Relaxed structures: amorphous In46Zn30Hf18Sn6 oxide

A learned potential made each cell by melting and quenching, and DFT then relaxed it at 0 K.

A cell of the glass, with its volume free (Hf7In18O59Sn3Zn12), relaxed in r2SCAN+rVV10:
99
Lattice="10.8484 0 0 0 10.8484 0 0 0 10.8484" pbc="T T T"
O 2.073 10.686 0.054
In 5.996 5.553 0.164
O 7.907 6.328 0.252
In 6.859 2.177 0.394
In 2.127 4.617 0.574
Hf 9.038 4.753 1.019
O 9.192 0.295 1.137
In 10.362 2 1.055
O 7.03 9.398 1.16
O 0.246 4.042 1.348
O 4.083 9.206 1.632
O 1.4 6.42 1.702
In 10.608 7.831 1.717
O 7.012 4.333 1.755
O 4.928 6.496 1.79
Zn 2.039 10.782 2.044
O 6.731 1.68 2.336
In 2.852 7.719 2.314
In 5.894 8.246 2.363
O 0.8 1.411 2.546
O 2.847 4.287 2.546
O 9.587 6.073 2.49
O 9.164 3.195 2.728
O 1.212 9.108 2.702
In 7.86 10.662 2.662
O 3.517 0.96 2.852
O 9.313 8.723 3.124
Zn 2.413 2.502 3.199
In 0.718 5.036 3.261
Zn 4.327 5.292 3.285
Hf 7.271 3.392 3.556
O 6.047 9.949 3.721
O 3.522 6.941 4.108
O 6.903 7.495 4.098
In 10.376 2.011 4.213
Sn 8.888 7.005 4.232
Hf 4.703 0.514 4.321
O 8.89 0.35 4.38
O 1.152 3.401 4.533
O 5.545 4.402 4.496
In 10.706 9.577 4.526
O 0.043 6.487 4.642
O 6.213 1.901 4.7
O 8.058 5.263 4.85
O 0.692 0.536 5.179
O 8.678 2.852 5.24
Zn 6.205 6.027 5.348
Zn 6.375 8.921 5.427
O 3.704 9.989 5.479
O 3.553 1.681 5.608
O 9.406 8.322 5.799
In 3.306 7.955 5.894
O 1.278 8.824 5.919
Sn 7.713 1.217 5.951
Zn 5.019 3.069 6.051
Zn 9.258 4.439 6.305
Hf 2.189 0.294 6.41
Zn 2.025 3.635 6.386
O 5.419 7.481 6.428
O 6.377 10.573 6.404
Hf 0.295 6.925 6.657
O 0.469 4.775 6.815
O 9.063 0.458 7.137
O 3.814 4.045 7.211
O 6.506 2.361 7.32
O 2.28 6.819 7.267
O 9.265 6.094 7.369
O 1.638 2.019 7.546
Zn 9.224 9.405 7.522
O 9.031 3.373 8.053
In 5.757 0.386 8.299
Zn 6.119 7.717 8.254
O 10.561 7.953 8.297
O 2.043 10.368 8.305
Zn 7.175 3.977 8.385
In 0.07 4.067 8.769
O 6.881 5.91 8.762
O 7.852 8.581 8.767
O 4.1 1.472 8.862
O 5.098 9.298 8.949
In 9.211 1.494 8.954
Zn 2.745 6.494 9.063
Hf 3.977 3.619 9.152
Hf 8.883 6.794 9.223
O 1.971 4.674 9.311
O 10.006 10.464 9.335
Sn 2.074 1.282 9.441
In 0.75 9.168 9.614
O 7.269 0.713 9.738
O 0.258 2.142 9.875
O 5.905 3.536 9.966
O 10.044 5.374 10.135
O 4.11 5.467 10.148
O 2.32 7.936 10.285
In 3.766 9.419 10.45
In 8.392 9.761 10.53
O 2.902 2.724 10.679
O 9.905 8.195 10.73
O 8.731 2.967 10.784

A cell of the glass, with its volume free (Hf7In18O57Sn2Zn12), relaxed in r2SCAN+rVV10:
96
Lattice="10.7632 0 0 0 10.7632 0 0 0 10.7632" pbc="T T T"
O 6.482 1.305 0.033
O 2.601 6.489 0.06
O 5.5 6.505 0.157
In 0.999 5.176 0.308
Zn 10.207 8.009 0.444
O 1.03 9.234 0.356
Zn 6.874 7.977 0.548
Hf 5.174 10.474 0.586
O 8.511 7.159 0.685
Hf 0.011 0.048 0.848
Hf 2.595 2.223 0.772
Sn 3.925 7.499 1.178
O 9.352 4.125 1.301
In 5.704 4.672 1.457
O 4.118 3.278 1.6
O 0.235 6.584 1.606
Zn 7.517 1.656 1.737
O 1.472 3.75 1.74
O 5.518 8.666 1.81
O 3.719 0.627 1.874
O 1.258 1.299 2.04
O 9.326 1.165 2.158
O 6.256 0.257 2.328
In 9.07 5.998 2.367
O 4.286 5.966 2.597
O 2.767 8.406 2.594
In 10.493 2.913 2.738
O 6.655 3.092 2.771
O 6.963 5.74 2.812
O 0.137 9.747 2.767
In 2.224 10.37 2.97
Zn 2.95 4.424 3.074
In 4.977 1.872 3.255
In 1.094 7.466 3.37
Zn 6.098 9.769 3.831
O 9.862 7.269 3.909
In 9.311 10.55 3.909
O 9.499 4.474 3.975
O 1.599 5.501 3.962
Hf 5.578 6.708 4.143
O 3.538 2.979 4.362
In 7.529 4.204 4.443
O 7.855 9.146 4.413
O 0.511 2.797 4.687
O 5.023 8.449 4.822
O 5.587 0.652 4.906
O 2.289 0.182 4.988
O 8.661 1.371 5.156
O 7.3 6.381 5.234
Hf 0.495 4.733 5.334
O 1.998 7.883 5.346
O 4.468 5.757 5.441
Hf 8.774 7.689 5.505
Zn 1.991 2.12 5.727
O 10.307 9.652 5.694
O 6.333 3.354 5.82
Zn 4.217 0.227 6.062
Zn 6.961 1.496 6.122
In 4.293 3.782 6.166
Sn 1.466 9.531 6.219
O 10.064 6.056 6.31
In 3.849 7.556 6.539
Zn 9.864 0.839 6.556
O 1.903 4.175 6.689
O 3.61 1.797 7.156
O 3.391 9.688 7.183
O 0.767 1.509 7.33
O 8.554 8.032 7.56
O 5.519 7.409 7.808
O 8.796 10.66 7.833
O 6.561 1.328 8.031
O 2.624 6.794 8.047
O 4.54 4.269 8.223
O 1.093 9.683 8.22
In 9.582 6.25 8.29
Zn 6.866 8.595 8.288
Zn 2.611 4.917 8.421
In 2.518 0.536 8.553
Zn 9.927 9.267 8.585
O 7.834 5.298 8.702
In 0.335 2.711 8.965
In 5.827 5.743 8.975
In 5.259 2.479 9.139
O 10.465 4.658 9.43
O 10.714 7.561 9.356
Hf 7.881 0.539 9.452
In 2.058 8.146 9.534
O 9.139 2.157 9.662
O 2.152 3.591 9.865
O 6.612 9.572 9.945
O 3.904 1.152 10.072
O 1.157 1.156 10.232
In 8.425 4.035 10.237
O 6.293 3.94 10.349
O 9.253 10.138 10.508
O 3.786 9.081 10.578

A cell of the glass, with its volume free (Hf7In18O57Sn2Zn12), relaxed in r2SCAN+rVV10:
96
Lattice="10.7297 0 0 0 10.7297 0 0 0 10.7297" pbc="T T T"
O 8.88 4.863 0.151
O 0.203 10.322 0.23
O 0.191 2.624 0.291
O 0.769 7.454 0.341
O 3.746 10.669 0.525
O 8.175 1.572 0.603
In 7.083 3.67 0.585
Zn 4.779 1.668 0.702
O 4.289 7.249 0.666
Zn 10.664 4.427 0.949
O 1.954 4.805 1.063
Zn 2.387 6.735 1.149
Sn 10.07 1.099 1.245
Hf 8.682 6.73 1.332
O 2.957 2.398 1.503
In 7.203 10.172 1.472
Zn 0.69 8.974 1.622
O 5.467 3.295 1.75
O 7.131 8.08 1.835
O 7.105 5.565 2.051
O 5.708 0.574 2.232
O 9.815 5.331 2.465
Sn 5.553 6.925 2.507
O 9.924 7.886 2.501
O 8.977 10.469 2.489
In 3.84 10.334 2.61
Hf 2.99 4.032 2.701
O 1.748 10.186 2.727
O 4.039 5.692 2.92
O 9.981 2.12 2.967
O 1.785 7.319 3.013
Zn 5.704 2.273 3.335
O 4.559 8.479 3.27
Hf 0.247 6.363 3.744
O 1.323 4.467 3.799
Zn 7.896 5.316 3.869
Zn 9.065 8.951 3.906
Zn 8.59 1.027 3.963
O 4.207 3.312 4.258
Zn 3.206 7.539 4.332
O 6.262 6.337 4.486
O 4.156 0.37 4.591
O 6.862 1.645 4.683
In 0.016 2.969 4.723
O 9.055 6.865 4.736
In 1.496 10.361 4.723
O 7.455 9.634 4.829
O 8.798 4.087 5.012
O 1.484 1.574 5.24
O 10.418 9.476 5.276
In 4.901 4.945 5.511
O 9.45 1.47 5.722
In 3.354 2.066 5.748
Hf 5.882 0.06 5.767
O 0.769 6.418 5.805
O 2.471 8.881 5.841
O 3.745 6.574 5.917
In 7.201 7.771 5.901
In 7.812 2.71 6.376
In 9.569 5.546 6.391
O 5.434 8.936 6.45
Zn 0.677 8.212 6.481
O 0.279 3.855 6.657
O 6.106 3.807 6.762
O 3.408 3.866 6.873
In 9.355 10.455 6.947
O 4.671 1.186 7.069
O 7.248 0.733 7.238
O 7.587 6.132 7.183
Hf 3.766 8.151 7.303
In 1.826 5.147 7.441
O 8.348 8.728 7.482
O 0.354 9.335 8.028
In 4.91 2.927 8.231
O 8.627 3.593 8.237
O 10.127 6.179 8.309
In 10.625 2.706 8.464
O 2.941 6.599 8.457
O 9.597 0.917 8.697
O 3.082 9.432 8.712
O 5.371 7.739 8.819
O 1.847 1.66 8.994
Hf 8.234 5.442 8.957
Zn 7.211 8.434 8.96
O 1.072 4.289 9.236
In 7.598 0.994 9.32
Zn 1.518 10.518 9.288
In 10.495 7.922 9.376
O 3.868 3.953 9.738
In 4.534 5.94 9.706
O 5.996 2.203 9.881
O 6.448 5.152 9.859
O 8.528 7.402 10.132
In 4.538 9.165 10.189
O 6.677 9.936 10.161
Hf 2.183 3.058 10.411

A cell of the glass, with its volume free (Hf7In18O58Sn3Zn11), relaxed in r2SCAN+rVV10:
97
Lattice="10.7978 0 0 0 10.7978 0 0 0 10.7978" pbc="T T T"
O 7.229 2.922 0.148
O 8.369 0.571 0.176
In 1.382 4.419 0.304
O 5.319 0.479 0.385
O 8.387 8.095 0.365
In 6.749 6.901 0.6
Zn 3.228 7.12 0.64
Hf 3.686 1.83 0.985
O 10.561 2.831 1.168
In 8.757 3.979 1.171
O 0.053 10.647 1.229
O 4.91 6.664 1.329
Hf 6.892 1.346 1.452
In 8.957 9.703 1.489
O 2.441 3.269 1.716
O 2.225 8.666 1.681
O 1.85 5.931 1.835
O 8 5.693 1.962
O 2.514 0.664 2.341
O 5.144 1.947 2.534
In 0.531 1.403 2.648
O 7.409 10.582 2.612
In 0.73 7.439 2.653
O 8.191 2.469 2.785
O 9.67 8.303 2.944
Zn 5.054 6.942 3.158
O 4.665 9.028 3.279
Sn 2.893 9.797 3.335
In 1.88 4.557 3.387
O 10.523 5.735 3.572
O 6.855 7.504 3.681
Sn 8.57 6.535 3.751
O 10.149 0.335 4.007
O 0.497 2.989 4.025
Zn 9.379 3.336 4.312
O 1.522 8.642 4.35
In 8.044 0.8 4.367
Sn 4.577 1.888 4.44
O 3.219 3.366 4.548
O 4.195 6.218 4.625
O 3.094 0.466 4.869
O 8.327 4.872 4.944
In 5.999 9.037 4.905
In 10.127 9.274 4.926
O 5.885 0.615 5.285
O 1.888 5.5 5.332
O 7.94 9.736 5.276
O 5.599 3.394 5.375
Zn 2.767 7.392 5.543
O 9.475 7.359 5.509
O 8.427 2.235 5.775
In 1.605 2.809 5.875
In 10.694 5.764 5.903
Hf 4.169 4.853 6.086
O 4.132 8.865 6.096
Hf 7.312 3.775 6.451
O 10.696 3.744 6.6
O 6.619 7.895 6.732
In 2.722 10.269 6.787
O 9.921 10.046 6.896
O 5.962 5.311 7.045
O 1.496 1.172 7.137
Zn 5.752 1.076 7.22
O 3.193 3.427 7.182
O 1.595 8.541 7.259
O 3.504 6.418 7.375
In 7.981 9.375 7.381
Zn 10.424 0.944 7.609
Zn 4.837 7.807 7.6
O 8.503 4.906 7.765
O 0.494 5.912 8.02
O 4.102 0.421 8.107
O 6.508 2.698 8.067
Hf 7.241 6.502 8.183
Zn 10.683 8.878 8.304
O 8.904 7.714 8.434
Hf 10.264 4.168 8.542
O 6.827 10.711 8.451
O 9.428 2.222 8.745
Hf 2.055 7.009 8.695
In 2.845 2.13 8.771
Zn 7.635 1.56 9.297
O 5.954 7.971 9.295
O 0.221 10.605 9.261
O 1.046 3.143 9.435
In 5.073 9.906 9.617
Zn 5.855 3.813 9.726
O 3.249 8.658 9.744
O 6.812 5.488 9.866
O 0.615 7.934 10.004
O 2.623 5.774 10.114
O 4.194 3.002 10.214
Zn 9.701 7.033 10.222
O 2.485 0.865 10.485
In 10.396 1.345 10.482
O 10.03 5.089 10.464
In 1.602 9.757 10.705

A cell of the glass, with its volume free (Hf7In18O57Sn2Zn12), relaxed in r2SCAN+rVV10:
96
Lattice="10.6531 0 0 0 10.6531 0 0 0 10.6531" pbc="T T T"
O 7.005 10.002 0.11
In 2.911 8.982 0.23
Sn 8.92 10.547 0.236
O 10.601 3.445 0.48
In 1.416 1.848 0.551
O 3.052 0.42 0.713
Zn 10.347 7.692 0.767
Zn 6.157 8.516 0.815
O 9.409 5.997 0.877
O 5.698 1.976 1.162
Zn 7.527 6.279 1.343
In 7.644 2.867 1.425
In 4.682 3.802 1.352
O 1.778 5.594 1.371
O 1.329 8.423 1.392
O 4.519 9.014 1.707
O 8.383 0.984 1.868
O 6.638 4.693 2.029
O 9.399 9.264 1.991
Hf 4.537 0.536 2.085
In 10.415 4.598 2.256
O 0.818 1.171 2.501
O 6.948 7.832 2.538
In 0.716 9.818 2.727
O 4.133 5.226 2.779
O 3.867 2.376 2.93
O 8.825 3.668 3.16
Hf 7.949 10.028 3.243
O 1.368 3.844 3.349
Hf 2.184 5.687 3.346
In 5.033 7.431 3.314
O 6.066 0.059 3.411
O 0.198 6.353 3.571
O 2.999 7.511 3.736
O 3.195 10.588 3.798
In 2.047 1.948 3.941
Zn 7.343 4.951 3.987
In 4.643 3.766 4.419
O 8.88 0.528 4.584
Zn 8.671 2.422 4.632
O 6.627 3.229 4.643
O 0.763 8.946 4.647
O 8.335 8.659 4.834
O 5.599 6.051 4.913
Hf 10.005 7.322 5.123
O 4.996 8.743 5.196
Sn 2.776 8.862 5.165
In 4.976 0.24 5.311
O 2.934 4.812 5.252
O 8.313 6.088 5.326
O 1.049 2.346 5.681
O 4.358 2.18 5.835
In 6.735 7.586 6.011
O 0.209 5.842 6.384
O 3.009 10.375 6.446
In 8.781 10.104 6.453
O 6.726 0.477 6.553
O 8.512 3.019 6.574
O 2.73 7.429 6.631
In 6.418 2.566 6.706
In 1.343 4.113 6.65
In 4.143 5.828 6.664
Zn 9.035 4.898 6.759
Zn 1.518 0.965 6.874
O 10.088 8.268 6.96
O 10.384 0.421 7.373
O 5.36 4.17 7.54
O 7.43 8.881 7.629
O 5.703 6.743 7.683
In 1.071 7.373 7.889
Zn 9.469 2.047 8.077
O 2.783 4.678 8.118
O 10.551 3.651 8.246
O 8.503 5.797 8.446
Zn 3.249 10.405 8.391
O 2.531 1.593 8.47
O 5.522 1.834 8.664
Hf 3.949 2.986 8.791
In 6.496 10.645 8.773
Zn 8.274 7.718 8.931
Zn 0.176 9.975 8.898
O 1.855 9.065 8.962
In 6.527 5.153 9.106
Zn 5.051 7.744 9.125
O 8.372 0.914 9.173
O 4.709 9.595 9.262
O 0.735 6.073 9.49
Hf 9.767 4.697 9.786
O 9.558 8.755 9.912
O 4.715 4.638 10.072
O 3.521 7.089 10.119
O 7.911 3.876 10.202
Hf 2.54 5.399 10.228
O 6.737 7.033 10.256
O 0.142 0.435 10.493
O 2.865 3.283 10.644

A cell of the glass, with its volume free (Hf8In18O59Sn2Zn12), relaxed in r2SCAN+rVV10:
99
Lattice="10.9425 0 0 0 10.9425 0 0 0 10.9425" pbc="T T T"
O 2.243 8.324 0.037
Sn 5.974 0.02 0.149
O 8.762 2.133 0.238
O 1.639 5.466 0.314
Zn 4.095 8.33 0.306
O 10.441 8.072 0.459
In 6.777 3.047 0.627
In 3.741 5.091 0.633
O 7.656 7.812 0.78
O 9.936 4.653 0.972
In 3.384 1.39 1.124
Hf 0.958 3.767 1.133
O 7.702 10.645 1.29
O 5.666 4.596 1.391
In 1.04 9.264 1.413
O 5.203 9.455 1.353
O 10.771 10.924 1.524
O 5.437 1.481 1.605
Hf 9.118 1.001 1.929
Zn 9.176 7.465 1.895
O 2.514 10.723 2.201
O 10.573 2.505 2.255
O 2.235 2.659 2.409
O 7.86 2.729 2.646
O 3.418 5.116 2.767
In 6.656 9.361 2.821
Hf 9.403 4.035 2.935
O 0.563 4.815 3.021
O 9.052 6.024 3.184
O 0.313 8.122 3.166
In 0.923 1.08 3.255
Zn 5.273 4.803 3.285
Zn 6.196 1.856 3.441
O 8.446 8.637 3.486
O 9.623 0.493 3.869
Zn 3.2 10.073 3.97
O 6.634 0.14 4.139
Hf 2.258 4.147 4.131
Hf 10.865 6.465 4.2
Zn 10.418 9.518 4.283
O 5.511 3.233 4.53
O 6.339 5.904 4.518
O 4.916 8.998 4.506
Zn 7.997 7.151 4.638
O 1.319 10.414 4.59
O 1.331 2.461 4.822
O 9.683 4.04 4.881
O 1.599 5.97 5.06
O 3.712 0.579 5.259
Zn 5.28 7.299 5.498
In 6.966 4.23 5.711
In 8.847 0.421 5.805
O 3.256 4.266 5.845
O 9.788 6.841 5.835
Hf 5.459 10.7 5.76
O 9.967 9.631 6.131
In 1.634 0.899 6.198
O 7.967 2.348 6.194
Zn 4.315 2.858 6.435
O 7.168 7.583 6.358
Sn 9.894 3.283 6.746
O 10.563 1.377 6.799
O 4.001 6.94 6.936
O 7.227 10.626 6.853
In 2.115 5.708 7.033
O 5.267 1.341 7.193
O 8.45 4.755 7.161
O 5.773 4.014 7.5
O 0.586 4.205 7.533
Zn 3.014 8.529 7.53
O 4.76 9.569 7.5
Hf 8.747 6.676 7.593
O 2.009 10.216 7.641
O 2.697 1.961 7.756
In 10.927 9.453 7.916
In 6.812 8.911 7.981
In 6.952 2.244 8.121
O 1.281 7.563 8.102
In 3.802 0.347 8.437
In 5.053 5.776 8.437
O 9.066 8.444 8.532
O 9.037 2.689 8.632
O 3.083 5.081 8.816
O 6.871 6.838 8.753
In 1.918 3.364 9.01
O 9.962 5.925 9.213
O 10.332 10.485 9.657
Zn 9.971 1.349 9.752
O 6.954 9.907 9.751
O 6.197 1.758 9.988
Hf 9.365 4.206 10.051
In 0.787 6.96 10.094
O 0.26 2.964 10.276
O 7.452 4.596 10.291
O 3.995 0.067 10.449
O 4.773 6.619 10.532
In 8.816 9.194 10.523
Zn 6.798 6.403 10.801
O 2.882 3.128 10.941
